Relaxed crystal structures

Mo5Si3 (I4/mcm), relaxed in PBE:
{"group": "I4/mcm", "cell": {"a": 9.685, "c": 4.917}, "sites": [["Mo", "4b", 0, 0.5, 0.25], ["Mo", "16k", 0.0769, 0.2242, 0], ["Si", "4a", 0, 0, 0.25], ["Si", "8h", 0.1672, 0.6672, 0]]}

Nb5Si3 (I4/mcm), relaxed in PBE:
{"group": "I4/mcm", "cell": {"a": 10.071, "c": 5.084}, "sites": [["Nb", "4b", 0, 0.5, 0.25], ["Nb", "16k", 0.0762, 0.2192, 0], ["Si", "4a", 0, 0, 0.25], ["Si", "8h", 0.1646, 0.6646, 0]]}

TiNb4Si3 (I4/mcm), relaxed in PBE:
{"group": "I4/mcm", "cell": {"a": 10.075, "c": 4.998}, "sites": [["Ti", "4b", 0, 0.5, 0.25], ["Nb", "16k", 0.0781, 0.2186, 0], ["Si", "4a", 0, 0, 0.25], ["Si", "8h", 0.1606, 0.6606, 0]]}

Ti4WSi3 (I4/mcm), relaxed in PBE:
{"group": "I4/mcm", "cell": {"a": 9.824, "c": 5.045}, "sites": [["W", "4b", 0, 0.5, 0.25], ["Ti", "16k", 0.0773, 0.2207, 0], ["Si", "4a", 0, 0, 0.25], ["Si", "8h", 0.1618, 0.6618, 0]]}

Ti4RuSi3 (I4/mcm), relaxed in PBE:
{"group": "I4/mcm", "cell": {"a": 9.704, "c": 5.044}, "sites": [["Ru", "4b", 0, 0.5, 0.25], ["Ti", "16k", 0.08, 0.2207, 0], ["Si", "4a", 0, 0, 0.25], ["Si", "8h", 0.1567, 0.6567, 0]]}

TiNb4Al2Si (I4/mcm), relaxed in PBE:
{"group": "I4/mcm", "cell": {"a": 10.372, "c": 4.978}, "sites": [["Ti", "4b", 0, 0.5, 0.25], ["Nb", "16k", 0.0756, 0.2143, 0], ["Si", "4a", 0, 0, 0.25], ["Al", "8h", 0.1638, 0.6638, 0]]}

Zr4VSi3 (I4/mcm), relaxed in PBE:
{"group": "I4/mcm", "cell": {"a": 10.461, "c": 5.172}, "sites": [["V", "4b", 0, 0.5, 0.25], ["Zr", "16k", 0.0828, 0.2183, 0], ["Si", "4a", 0, 0, 0.25], ["Si", "8h", 0.1487, 0.6487, 0]]}

Zr4CrSi3 (I4/mcm), relaxed in PBE:
{"group": "I4/mcm", "cell": {"a": 10.419, "c": 5.141}, "sites": [["Cr", "4b", 0, 0.5, 0.25], ["Zr", "16k", 0.0829, 0.2187, 0], ["Si", "4a", 0, 0, 0.25], ["Si", "8h", 0.1472, 0.6472, 0]]}

Ti4TaSi3 (I4/mcm), relaxed in PBE:
{"group": "I4/mcm", "cell": {"a": 9.92, "c": 5.075}, "sites": [["Ta", "4b", 0, 0.5, 0.25], ["Ti", "16k", 0.0773, 0.2188, 0], ["Si", "4a", 0, 0, 0.25], ["Si", "8h", 0.1642, 0.6642, 0]]}

Ti4WSi3 (P-31m), no spin, relaxed in PBE:
{"group": "P-31m", "cell": {"a": 7.442, "c": 5.114}, "sites": [["W", "2c", "1/3", "2/3", 0], ["Ti", "2d", "1/3", "2/3", 0.5], ["Ti", "6k", 0.2494, 0, 0.2465], ["Si", "6k", 0.6076, 0, 0.2463]]}

Ti4WSi3 (P-6c2), no spin, relaxed in PBE:
{"group": "P-6c2", "cell": {"a": 7.442, "c": 5.135}, "sites": [["W", "2c", "1/3", "2/3", 0], ["Ti", "2e", "2/3", "1/3", 0], ["Ti", "6k", 0.2504, -0.0003, 0.25], ["Si", "6k", 0.6087, 0.0013, 0.25]]}
